Relaxed point defects in Al4SiC4 (P63mc)

Each is one defect in a periodic cell, named by the atoms that it adds and removes. Nearby atoms may have rearranged, and its site needn't be the most stable one. Unless it was free, the lattice is the bulk crystal's, which may come from another functional.

One interstitial C atom (Al56C57Si14, charge +3, atomic moments summing to 0.5 μB), loosely relaxed in r2SCAN:
127
Lattice="-6.5517 -5.6739 0 -8.1896 2.837 0 -1.6379 2.837 -21.6899" pbc="T T T"
Al -11.466 -0.942 -19.884
Al -8.192 -0.941 -19.886
Al -13.104 1.896 -19.874
Al -9.827 1.895 -19.887
Al -6.553 1.898 -19.884
Al -3.275 1.898 -19.887
Al -8.192 4.733 -19.888
C -8.191 -2.832 -19.565
C -13.105 0.001 -19.567
C -9.831 0.004 -19.564
C -6.556 0.006 -19.566
C -11.464 2.842 -19.567
C -8.192 2.841 -19.567
C -4.916 2.839 -19.564
Si -8.195 -2.829 -17.713
Si -13.107 0.001 -17.717
Si -9.833 0.006 -17.712
Si -6.562 0.012 -17.716
Si -11.461 2.849 -17.717
Si -8.194 2.847 -17.716
Si -4.918 2.846 -17.712
C -14.74 -0.938 -17.11
C -11.462 -0.939 -17.11
C -8.19 -0.937 -17.113
C -13.1 1.903 -17.143
C -9.82 1.9 -17.112
C -6.551 1.905 -17.111
C -3.271 1.904 -17.111
Al -14.721 -0.964 -15.169
Al -11.461 -0.964 -15.17
Al -8.203 -0.931 -15.173
Al -4.905 -0.943 -15.227
Al -9.809 1.915 -15.17
Al -6.571 1.896 -15.17
Al -3.251 1.907 -15.17
C -13.096 -0.016 -14.18
C -6.568 0.007 -14.179
C -3.258 0.014 -14.176
C -8.178 -2.821 -14.127
C -9.841 0.001 -14.128
C -8.186 2.837 -14.122
C -4.904 2.822 -14.129
Al -6.512 -1.87 -13.288
Al -4.921 0.9 -13.285
Al -11.501 0.972 -13.281
Al -13.084 -1.913 -13.151
Al -8.223 0.937 -13.153
Al -9.827 -1.892 -13.146
Al -9.816 3.808 -13.149
C -4.922 -0.944 -11.496
C -6.253 -1.738 -11.325
C -4.932 0.613 -11.32
C -11.74 1.118 -11.319
C -13.033 -2.019 -11.197
C -9.823 -1.904 -11.195
C -8.335 0.94 -11.202
C -1.56 1.059 -11.196
Al -8.048 -2.71 -10.822
Al -10.004 0.04 -10.823
Al -4.866 2.655 -10.825
Al -8.186 2.83 -10.844
Al -13.083 -0.181 -10.685
Al -6.716 0.072 -10.685
Al -3.126 0.093 -10.691
Al -9.825 -1.898 -9.06
Al -13.074 -1.987 -8.935
Al -8.285 0.962 -8.931
Al -1.572 1.012 -8.942
C -11.423 -2.878 -8.684
C -8.173 -2.786 -8.684
C -13.101 -0.055 -8.664
C -9.88 -0.024 -8.682
C -6.596 0.025 -8.664
C -3.227 0.024 -8.666
Al -4.913 0.91 -8.65
Al -11.491 0.958 -8.651
C -8.188 2.833 -8.653
Al -6.522 -1.878 -8.637
Si -4.905 -2.9 -6.759
Si -11.434 -2.823 -6.793
Si -8.217 -2.832 -6.792
Si -9.819 -0.041 -6.792
Si -6.597 0.021 -6.757
Si -3.224 0.025 -6.761
Si -8.186 2.831 -6.79
C -6.552 -1.9 -6.276
C -11.467 0.94 -6.276
C -4.917 0.936 -6.275
C -13.093 -1.919 -6.224
C -9.83 -1.899 -6.217
C -8.214 0.938 -6.224
C -1.627 0.958 -6.224
Al -6.554 -1.894 -4.268
Al -3.279 -1.892 -4.267
Al -4.918 0.943 -4.267
Al -13.102 -1.905 -4.241
Al -9.831 -1.894 -4.239
Al -8.205 0.947 -4.241
Al -1.632 0.954 -4.242
C -11.464 -2.847 -3.33
C -8.181 -2.83 -3.331
C -4.912 -2.835 -3.347
C -9.837 0.003 -3.331
C -6.551 -0.002 -3.347
C -3.276 0.001 -3.347
C -8.189 2.837 -3.325
Al -9.829 -3.782 -2.279
Al -6.545 -3.776 -2.277
Al -11.46 -0.936 -2.278
Al -8.182 -0.947 -2.28
Al -4.909 -0.943 -2.287
Al -1.638 -0.943 -2.277
Al -6.545 1.89 -2.277
C -9.828 -3.776 -0.39
C -6.551 -3.774 -0.389
C -11.468 -0.938 -0.389
C -8.191 -0.937 -0.391
C -4.915 -0.938 -0.396
C -1.64 -0.937 -0.389
C -6.553 1.897 -0.389
Al -6.553 -5.667 -0.025
Al -11.468 -2.83 -0.022
Al -8.192 -2.831 -0.023
Al -4.915 -2.83 -0.02
Al -9.831 0.007 -0.023
Al -6.553 0.004 -0.022
Al -3.279 0.005 -0.022

One interstitial C atom (Al56C57Si14, charge -1, atomic moments summing to 0.5 μB), loosely relaxed in r2SCAN:
127
Lattice="-6.5517 -5.6739 0 -8.1896 2.837 0 -1.6379 2.837 -21.6899" pbc="T T T"
Al -13.097 0.019 -21.668
Al -8.182 -0.926 -19.884
Al -9.816 1.908 -19.882
Al -6.548 1.907 -19.882
Al -3.267 1.909 -19.887
Al -11.451 -0.934 -19.824
Al -13.093 1.917 -19.823
Al -8.188 4.744 -19.829
C -9.81 0.022 -19.552
C -6.556 0.022 -19.553
C -4.908 2.836 -19.552
C -11.443 2.861 -19.554
C -8.194 -2.812 -19.548
C -13.096 0.016 -19.546
C -8.183 2.845 -19.547
Si -8.196 -2.813 -17.69
Si -13.093 0.024 -17.684
Si -9.805 0.014 -17.694
Si -6.545 0.037 -17.696
Si -4.901 2.845 -17.695
Si -11.45 2.872 -17.697
Si -8.193 2.851 -17.689
C -14.762 -0.938 -17.157
C -11.409 -0.946 -17.171
C -13.083 1.966 -17.177
C -8.162 -0.922 -17.076
C -9.818 1.906 -17.076
C -6.544 1.924 -17.074
C -3.261 1.915 -17.069
Al -14.751 -0.966 -15.201
Al -11.448 -0.985 -15.221
Al -4.927 -0.895 -15.227
Al -8.159 -0.949 -15.099
Al -9.833 1.886 -15.1
Al -6.547 1.929 -15.097
Al -3.268 1.899 -15.087
C -13.087 0.021 -14.772
C -8.174 -2.825 -14.118
C -9.838 0.005 -14.123
C -6.548 0.006 -14.119
C -3.273 0 -14.125
C -8.181 2.85 -14.115
C -4.916 2.84 -14.12
C -13.113 -0.009 -13.298
Al -9.873 -1.87 -13.1
Al -4.911 0.903 -13.1
Al -8.193 0.951 -13.101
Al -9.802 3.814 -13.099
Al -13.085 -1.985 -12.982
Al -6.617 -1.814 -12.993
Al -11.395 1.011 -13.017
C -9.853 -1.902 -11.18
Al -13.118 -0.015 -11.154
C -8.199 0.934 -11.182
C -4.917 0.923 -11.18
C -1.64 0.945 -11.18
C -13.116 -1.957 -11.072
C -6.608 -1.877 -11.083
C -11.434 0.957 -11.102
Al -8.223 -2.844 -10.784
Al -9.817 -0.02 -10.783
Al -6.562 0.012 -10.772
Al -3.272 0.01 -10.783
Al -8.213 2.813 -10.776
Al -4.913 2.807 -10.775
Al -13.114 -1.858 -9.019
Al -6.527 -1.923 -9.022
Al -11.516 0.913 -9.023
Al -9.841 -1.898 -8.934
Al -8.2 0.939 -8.929
Al -4.921 0.933 -8.931
Al -1.643 0.941 -8.936
C -11.478 -2.843 -8.631
C -8.196 -2.839 -8.63
C -13.114 -0.007 -8.574
C -9.844 -0.003 -8.635
C -6.559 -0.014 -8.632
C -3.279 -0.015 -8.638
C -8.194 2.834 -8.628
Si -11.478 -2.843 -6.781
Si -8.188 -2.839 -6.78
Si -4.918 -2.845 -6.763
Si -9.84 -0.002 -6.781
Si -6.555 -0.021 -6.78
Si -3.275 -0.02 -6.783
Si -8.184 2.833 -6.779
C -13.112 -1.909 -6.165
C -9.842 -1.898 -6.188
C -6.569 -1.898 -6.165
C -11.468 0.94 -6.167
C -8.199 0.934 -6.19
C -4.921 0.93 -6.19
C -1.646 0.937 -6.188
Al -13.109 -1.892 -4.228
Al -9.834 -1.889 -4.241
Al -6.561 -1.886 -4.229
Al -3.278 -1.887 -4.229
Al -8.194 0.949 -4.242
Al -4.918 0.947 -4.242
Al -1.646 0.95 -4.241
C -11.465 -2.833 -3.259
C -8.193 -2.831 -3.256
C -4.915 -2.831 -3.253
C -9.826 0.005 -3.256
C -6.552 0.009 -3.256
C -3.276 0.008 -3.256
C -8.193 2.842 -3.257
Al -9.826 -3.77 -2.253
Al -6.55 -3.774 -2.256
Al -11.459 -0.941 -2.252
Al -8.189 -0.933 -2.256
Al -4.908 -0.934 -2.255
Al -1.629 -0.934 -2.255
Al -6.543 1.898 -2.252
C -9.823 -3.763 -0.353
C -6.546 -3.765 -0.358
C -11.459 -0.929 -0.354
C -8.184 -0.927 -0.358
C -4.908 -0.926 -0.357
C -1.632 -0.927 -0.357
C -6.543 1.911 -0.353
Al -6.542 -5.658 -0.004
Al -8.189 -2.822 -0.002
Al -4.905 -2.822 -0.002
Al -9.826 0.014 -0.001
Al -6.548 0.022 -0.002
Al -3.272 0.023 -0.002

One interstitial Al atom (Al57C56Si14, charge +3), loosely relaxed in r2SCAN:
127
Lattice="-6.5517 -5.6739 0 -8.1896 2.837 0 -1.6379 2.837 -21.6899" pbc="T T T"
Al -8.311 -0.876 -20.038
Al -12.992 1.964 -20.036
Al -8.19 4.598 -20.036
Al -11.539 -0.93 -19.903
Al -6.531 1.829 -19.902
Al -9.83 1.894 -19.905
Al -3.231 1.95 -19.902
C -8.109 -2.783 -19.455
C -6.559 -0.094 -19.456
C -9.906 0.009 -19.543
C -13.193 0.053 -19.459
C -8.165 2.773 -19.543
C -4.917 2.837 -19.529
C -11.425 2.897 -19.545
Al -6.557 -1.887 -18.641
Si -9.824 0.019 -17.677
Si -11.47 2.826 -17.678
Si -8.211 2.846 -17.677
Si -4.92 2.843 -17.662
Si -8.33 -2.906 -17.513
Si -12.974 -0.073 -17.512
Si -6.564 0.163 -17.512
C -9.829 1.899 -17.072
C -11.401 -0.968 -17.026
C -14.744 -0.917 -17.049
C -8.169 -0.941 -17.047
C -13.12 1.884 -17.049
C -3.335 1.861 -17.027
C -6.557 1.969 -17.024
Al -14.74 -0.944 -15.052
Al -8.186 -0.943 -15.051
Al -4.912 -0.945 -15.053
Al -9.825 1.893 -15.085
Al -11.437 -0.956 -15.04
Al -6.552 1.921 -15.038
Al -3.297 1.877 -15.04
C -8.196 -2.841 -14.136
C -13.098 -0.003 -14.136
C -9.822 0.001 -14.133
C -6.553 0.005 -14.135
C -3.28 -0.006 -14.133
C -8.194 2.842 -14.132
C -4.914 2.837 -14.114
Al -13.107 -1.884 -13.075
Al -9.825 -1.899 -13.075
Al -6.557 -1.895 -13.082
Al -8.204 0.943 -13.084
Al -4.927 0.937 -13.075
Al -11.465 0.951 -13.084
Al -9.827 3.771 -13.085
C -13.102 -1.898 -11.187
C -9.825 -1.899 -11.186
C -6.551 -1.899 -11.192
C -11.464 0.938 -11.193
C -8.189 0.938 -11.193
C -4.914 0.937 -11.187
C -1.637 0.937 -11.193
Al -8.186 -2.845 -10.827
Al -13.1 -0.004 -10.827
Al -9.825 -0.006 -10.828
Al -6.552 -0.007 -10.827
Al -3.273 -0.006 -10.827
Al -8.187 2.83 -10.828
Al -4.911 2.83 -10.828
Al -13.102 -1.896 -9.005
Al -9.826 -1.897 -9.003
Al -6.551 -1.896 -8.998
Al -11.464 0.94 -9
Al -8.189 0.942 -9.001
Al -4.914 0.941 -9.003
Al -1.637 0.941 -9.001
C -11.464 -2.84 -8.679
C -8.187 -2.841 -8.679
C -13.101 -0.004 -8.678
C -9.825 -0.004 -8.679
C -6.551 -0.004 -8.679
C -3.274 -0.004 -8.681
C -8.187 2.834 -8.679
Si -11.462 -2.845 -6.831
Si -8.184 -2.844 -6.831
Si -4.909 -2.845 -6.83
Si -9.823 -0.009 -6.831
Si -6.549 -0.007 -6.831
Si -3.272 -0.008 -6.834
Si -8.185 2.83 -6.831
C -13.106 -1.901 -6.227
C -9.831 -1.903 -6.231
C -6.553 -1.9 -6.231
C -11.468 0.936 -6.234
C -8.193 0.937 -6.231
C -4.916 0.936 -6.235
C -1.641 0.936 -6.234
Al -13.109 -1.893 -4.29
Al -9.831 -1.903 -4.298
Al -6.55 -1.886 -4.298
Al -3.278 -1.889 -4.302
Al -8.204 0.946 -4.298
Al -4.918 0.938 -4.303
Al -1.65 0.946 -4.302
C -11.469 -2.838 -3.258
C -8.197 -2.839 -3.272
C -4.913 -2.837 -3.257
C -9.83 0.007 -3.274
C -6.548 -0.001 -3.272
C -3.278 0.001 -3.277
C -8.192 2.84 -3.258
Al -9.833 -3.798 -2.317
Al -6.57 -3.767 -2.337
Al -11.443 -0.932 -2.336
Al -8.19 -0.943 -2.329
Al -4.895 -0.938 -2.317
Al -1.648 -0.931 -2.318
Al -6.551 1.87 -2.336
C -9.865 -3.788 -0.377
C -6.579 -3.761 -0.389
C -4.893 -0.964 -0.376
C -11.443 -0.925 -0.388
C -8.193 -0.941 -0.405
C -1.631 -0.906 -0.377
C -6.556 1.87 -0.388
Al -11.481 -2.825 -0.182
Al -4.917 -2.845 -0.185
Al -8.183 2.85 -0.186
Al -8.257 -2.815 -0.107
Al -6.541 -0.056 -0.106
Al -9.785 0.049 -0.103
Al -3.28 0.004 -0.03

One interstitial Si atom (Al56C56Si15, charge +2), loosely relaxed in r2SCAN:
127
Lattice="-6.5517 -5.6739 0 -8.1896 2.837 0 -1.6379 2.837 -21.6899" pbc="T T T"
Al -11.465 -0.94 -19.876
Al -8.187 -0.94 -19.876
Al -13.102 1.897 -19.874
Al -9.827 1.897 -19.88
Al -6.55 1.897 -19.877
Al -3.273 1.896 -19.878
Al -8.187 4.734 -19.882
C -8.188 -2.833 -19.57
C -13.103 0.004 -19.56
C -9.828 0.005 -19.57
C -6.551 0.006 -19.56
C -11.465 2.841 -19.561
C -8.189 2.842 -19.572
C -4.913 2.84 -19.568
Si -8.189 -2.825 -17.716
Si -13.104 0.008 -17.705
Si -9.83 0.006 -17.717
Si -6.553 0.011 -17.705
Si -11.464 2.847 -17.705
Si -8.193 2.846 -17.721
Si -4.911 2.844 -17.714
C -14.743 -0.94 -17.12
C -11.454 -0.941 -17.122
C -8.189 -0.938 -17.127
C -13.097 1.903 -17.111
C -9.813 1.896 -17.122
C -6.547 1.915 -17.121
C -3.265 1.909 -17.122
Al -14.709 -0.981 -15.176
Al -11.479 -0.996 -15.181
Al -8.224 -0.9 -15.186
Al -4.906 -0.942 -15.167
Al -9.791 1.924 -15.177
Al -6.587 1.904 -15.176
Al -3.214 1.911 -15.178
C -13.097 -0.073 -14.232
C -6.614 0.035 -14.223
C -3.205 0.034 -14.223
C -4.898 2.818 -14.15
C -8.184 -2.813 -14.143
C -9.841 0.004 -14.145
C -8.184 2.843 -14.128
Al -6.556 -1.884 -13.3
Al -11.473 0.946 -13.298
Al -4.912 0.942 -13.291
Al -13.094 -1.901 -13.156
Al -9.83 -1.893 -13.158
Al -8.203 0.94 -13.16
Al -9.822 3.796 -13.158
Si -4.92 -0.949 -11.835
C -6.44 -1.828 -11.251
C -13.066 -1.987 -11.199
C -9.826 -1.902 -11.201
C -4.921 0.811 -11.239
C -8.296 0.948 -11.205
C -11.585 1.006 -11.248
C -1.577 1.015 -11.201
Al -8.12 -2.772 -10.835
Al -9.925 0.012 -10.841
Al -4.885 2.743 -10.842
Al -8.189 2.828 -10.841
Al -13.106 -0.181 -10.657
Al -6.712 0.078 -10.662
Al -3.122 0.08 -10.666
Al -9.829 -1.897 -9.041
Al -13.083 -1.98 -8.916
Al -8.277 0.964 -8.91
Al -1.577 1 -8.915
Al -11.48 0.943 -8.754
Al -4.912 0.927 -8.78
C -11.431 -2.863 -8.664
C -8.189 -2.802 -8.662
Al -6.544 -1.885 -8.733
C -13.108 -0.048 -8.651
C -9.864 -0.027 -8.661
C -6.589 0.023 -8.653
C -3.236 0.015 -8.657
C -8.19 2.833 -8.637
Si -4.911 -2.879 -6.761
Si -11.439 -2.831 -6.788
Si -8.217 -2.834 -6.784
Si -9.822 -0.035 -6.784
Si -6.574 0.016 -6.763
Si -3.245 0.009 -6.766
Si -8.188 2.83 -6.774
C -6.558 -1.898 -6.253
C -13.098 -1.91 -6.214
C -9.833 -1.899 -6.201
C -11.47 0.936 -6.249
C -8.204 0.935 -6.215
C -4.914 0.936 -6.246
C -1.637 0.948 -6.214
Al -6.556 -1.893 -4.259
Al -3.278 -1.894 -4.256
Al -4.917 0.945 -4.255
Al -13.103 -1.901 -4.24
Al -9.831 -1.894 -4.235
Al -8.2 0.945 -4.24
Al -1.636 0.951 -4.24
C -11.465 -2.842 -3.313
C -8.185 -2.833 -3.315
C -4.914 -2.835 -3.327
C -9.832 0.003 -3.314
C -6.551 -0.001 -3.327
C -3.276 0 -3.327
C -8.189 2.837 -3.313
Al -9.828 -3.782 -2.271
Al -6.547 -3.777 -2.271
Al -11.46 -0.935 -2.271
Al -8.18 -0.946 -2.271
Al -4.909 -0.943 -2.277
Al -1.636 -0.944 -2.27
Al -6.545 1.893 -2.271
C -9.827 -3.775 -0.383
C -6.549 -3.773 -0.383
C -11.466 -0.937 -0.381
C -8.189 -0.937 -0.383
C -4.913 -0.938 -0.387
C -1.638 -0.937 -0.382
C -6.55 1.899 -0.383
Al -6.552 -5.666 -0.017
Al -11.466 -2.829 -0.016
Al -8.19 -2.831 -0.015
Al -4.915 -2.829 -0.013
Al -9.828 0.007 -0.016
Al -6.551 0.006 -0.016
Al -3.277 0.007 -0.014

C in place of one Al atom (Al55C57Si14, charge +1), loosely relaxed in r2SCAN:
126
Lattice="-6.5517 -5.6739 0 -8.1896 2.837 0 -1.6379 2.837 -21.6899" pbc="T T T"
Al -9.859 -0.109 -21.661
Al -6.595 -0.059 -21.664
Al -13.201 0.084 -21.662
Al -4.848 2.843 -21.666
Al -11.358 2.882 -21.662
Al -8.226 2.907 -21.666
Al -6.555 1.894 -19.868
Al -8.201 -1.046 -19.767
Al -11.52 -0.947 -19.832
Al -13.086 1.94 -19.83
Al -9.8 1.858 -19.833
Al -3.187 1.944 -19.766
Al -8.281 4.791 -19.778
C -13.145 0.025 -19.542
C -9.836 -0.038 -19.543
C -6.588 -0.007 -19.548
C -4.898 2.818 -19.547
C -11.432 2.863 -19.543
C -8.184 2.871 -19.547
C -8.194 -2.834 -19.305
Si -13.126 0.012 -17.655
Si -9.833 -0.009 -17.655
Si -6.574 0.009 -17.657
Si -4.914 2.83 -17.659
Si -11.461 2.855 -17.655
Si -8.189 2.86 -17.658
Si -8.196 -2.831 -17.525
C -11.469 -0.939 -17.085
C -13.104 1.905 -17.088
C -9.825 1.898 -17.087
C -6.553 1.901 -17.086
C -14.719 -0.947 -17.016
C -8.19 -0.912 -17.019
C -3.298 1.885 -17.017
Al -14.722 -0.952 -15.07
Al -11.465 -0.942 -15.107
Al -8.187 -0.924 -15.072
Al -4.908 -0.94 -15.108
Al -9.822 1.89 -15.108
Al -6.549 1.893 -15.109
Al -3.289 1.883 -15.07
C -8.19 -2.837 -14.121
C -13.097 0.004 -14.124
C -9.832 0.004 -14.124
C -6.546 0.004 -14.124
C -3.276 -0.007 -14.125
C -8.189 2.831 -14.124
C -4.92 2.839 -14.124
Al -13.095 -1.901 -13.105
Al -9.835 -1.89 -13.108
Al -6.549 -1.891 -13.108
Al -11.469 0.944 -13.108
Al -4.929 0.936 -13.105
Al -8.194 0.959 -13.105
Al -9.833 3.774 -13.107
C -13.101 -1.898 -11.2
C -9.826 -1.897 -11.202
C -6.549 -1.897 -11.202
C -11.464 0.939 -11.2
C -8.188 0.94 -11.2
C -4.912 0.939 -11.2
C -1.636 0.938 -11.201
Al -8.186 -2.842 -10.854
Al -13.1 -0.005 -10.849
Al -9.824 -0.004 -10.85
Al -6.55 -0.005 -10.846
Al -3.273 -0.005 -10.848
Al -8.186 2.833 -10.843
Al -4.911 2.832 -10.847
Al -13.1 -1.894 -9.011
Al -9.825 -1.895 -9.021
Al -6.55 -1.895 -9.02
Al -11.464 0.942 -9.021
Al -8.189 0.941 -9.012
Al -4.911 0.941 -9.018
Al -1.638 0.944 -9.013
C -11.46 -2.84 -8.681
C -8.187 -2.837 -8.681
C -13.101 -0.001 -8.682
C -9.826 -0.004 -8.68
C -6.548 -0.003 -8.682
C -3.274 -0.004 -8.682
C -8.187 2.835 -8.684
Si -11.458 -2.843 -6.827
Si -8.185 -2.84 -6.827
Si -4.907 -2.842 -6.829
Si -9.823 -0.008 -6.827
Si -6.545 -0.009 -6.829
Si -3.272 -0.007 -6.829
Si -8.185 2.831 -6.83
C -13.101 -1.897 -6.237
C -9.83 -1.898 -6.214
C -6.553 -1.9 -6.22
C -11.468 0.936 -6.219
C -8.19 0.934 -6.237
C -4.915 0.937 -6.221
C -1.644 0.941 -6.238
Al -13.1 -1.884 -4.296
Al -9.831 -1.894 -4.261
Al -6.552 -1.895 -4.27
Al -3.279 -1.888 -4.269
Al -8.19 0.934 -4.295
Al -4.924 0.943 -4.271
Al -1.653 0.948 -4.297
C -11.478 -2.832 -3.265
C -8.188 -2.848 -3.264
C -4.927 -2.841 -3.261
C -9.818 0.012 -3.265
C -6.55 0.014 -3.263
C -3.266 -0.006 -3.264
C -8.189 2.839 -3.342
Al -9.853 -3.784 -2.27
Al -6.557 -3.827 -2.329
Al -8.173 -0.961 -2.269
Al -11.451 -0.919 -2.268
Al -4.91 -0.942 -2.27
Al -9.778 1.915 -2.331
Al -6.586 1.924 -2.324
C -6.582 -4.15 -0.369
C -9.945 -3.785 -0.357
C -8.135 -1.026 -0.357
C -4.915 -0.944 -0.355
C -11.418 -0.844 -0.355
C -1.302 -0.759 -0.37
C -6.869 2.108 -0.369
C -8.205 2.853 -0.328

Al in place of one C atom (Al57C55Si14, charge -1), loosely relaxed in r2SCAN:
126
Lattice="-6.5517 -5.6739 0 -8.1896 2.837 0 -1.6379 2.837 -21.6899" pbc="T T T"
Al -11.489 -0.935 -19.906
Al -13.087 1.881 -19.906
Al -9.827 1.916 -19.908
Al -6.536 1.907 -19.904
Al -3.297 1.883 -19.909
Al -8.188 4.707 -19.908
Al -8.192 -0.944 -19.752
C -8.197 -2.888 -19.612
C -13.128 -0.002 -19.556
C -9.872 0.031 -19.612
C -6.509 0.022 -19.606
C -11.468 2.837 -19.561
C -8.179 2.822 -19.557
C -4.908 2.858 -19.557
Si -8.205 -3.085 -17.734
Si -13.16 -0.006 -17.683
Si -10.052 0.145 -17.734
Si -6.318 0.128 -17.724
Si -11.467 2.848 -17.681
Si -8.159 2.808 -17.682
Si -4.904 2.895 -17.683
C -14.727 -1.046 -17.086
C -11.561 -0.889 -17.089
C -3.333 1.835 -17.086
C -13.01 1.889 -17.083
C -9.852 1.986 -17.087
C -6.463 1.962 -17.083
Al -8.192 -0.931 -16.982
Al -14.769 -0.934 -15.115
Al -11.426 -0.916 -15.118
Al -4.915 -0.93 -15.11
Al -9.82 1.873 -15.113
Al -6.536 1.851 -15.114
Al -3.249 1.906 -15.112
Al -8.185 -0.944 -14.725
C -13.11 0.001 -14.118
C -3.27 -0.002 -14.096
C -8.182 2.823 -14.117
C -4.899 2.844 -14.117
C -8.182 -2.895 -13.977
C -9.87 0.034 -13.97
C -6.497 0.026 -13.976
Al -13.101 -1.894 -13.131
Al -4.895 0.939 -13.076
Al -11.47 0.96 -13.075
Al -9.837 3.765 -13.077
Al -9.903 -1.935 -13.047
Al -6.477 -1.941 -13.048
Al -8.19 1.032 -13.048
C -13.1 -1.898 -11.204
C -9.831 -1.9 -11.151
C -6.544 -1.903 -11.151
C -11.477 0.944 -11.158
C -8.184 0.946 -11.151
C -4.898 0.948 -11.159
C -1.633 0.924 -11.16
Al -8.186 -2.851 -10.845
Al -13.096 -0.016 -10.808
Al -9.83 0.001 -10.845
Al -6.539 -0.002 -10.844
Al -3.272 -0.006 -10.81
Al -8.178 2.84 -10.808
Al -4.92 2.833 -10.809
Al -13.101 -1.895 -8.97
Al -9.822 -1.893 -9.006
Al -6.553 -1.894 -9.007
Al -11.464 0.942 -8.998
Al -8.187 0.937 -9.006
Al -4.91 0.942 -8.998
Al -1.636 0.942 -8.999
C -11.461 -2.838 -8.663
C -8.186 -2.841 -8.665
C -13.102 -0.003 -8.663
C -9.825 -0.002 -8.665
C -6.546 -0.003 -8.665
C -3.272 -0.003 -8.658
C -8.185 2.833 -8.663
Si -11.457 -2.844 -6.811
Si -8.183 -2.844 -6.815
Si -4.91 -2.842 -6.811
Si -9.822 -0.007 -6.816
Si -6.546 -0.007 -6.815
Si -3.27 -0.007 -6.811
Si -8.185 2.828 -6.811
C -13.105 -1.9 -6.222
C -9.828 -1.9 -6.221
C -6.553 -1.9 -6.22
C -11.467 0.936 -6.221
C -8.191 0.937 -6.221
C -4.915 0.938 -6.221
C -1.638 0.936 -6.22
Al -13.11 -1.893 -4.27
Al -9.834 -1.893 -4.272
Al -6.556 -1.897 -4.27
Al -3.278 -1.894 -4.272
Al -8.194 0.941 -4.272
Al -4.919 0.943 -4.271
Al -1.64 0.945 -4.27
C -11.468 -2.837 -3.306
C -8.192 -2.837 -3.304
C -4.914 -2.837 -3.304
C -9.829 -0.001 -3.304
C -6.552 -0.002 -3.305
C -3.276 0.001 -3.306
C -8.19 2.835 -3.304
Al -9.825 -3.777 -2.291
Al -6.549 -3.781 -2.276
Al -11.465 -0.943 -2.291
Al -8.187 -0.947 -2.292
Al -4.907 -0.947 -2.29
Al -1.634 -0.942 -2.292
Al -6.553 1.891 -2.291
C -9.834 -3.773 -0.397
C -6.553 -3.777 -0.384
C -11.465 -0.946 -0.398
C -8.188 -0.935 -0.399
C -4.909 -0.939 -0.396
C -1.647 -0.941 -0.398
C -6.555 1.89 -0.396
Al -6.558 -5.666 -0.004
Al -11.478 -2.835 -0.044
Al -8.188 -2.832 -0.004
Al -4.919 -2.838 -0.003
Al -9.831 0.003 -0.041
Al -6.548 -0.004 -0.044
Al -3.277 0.013 -0.043
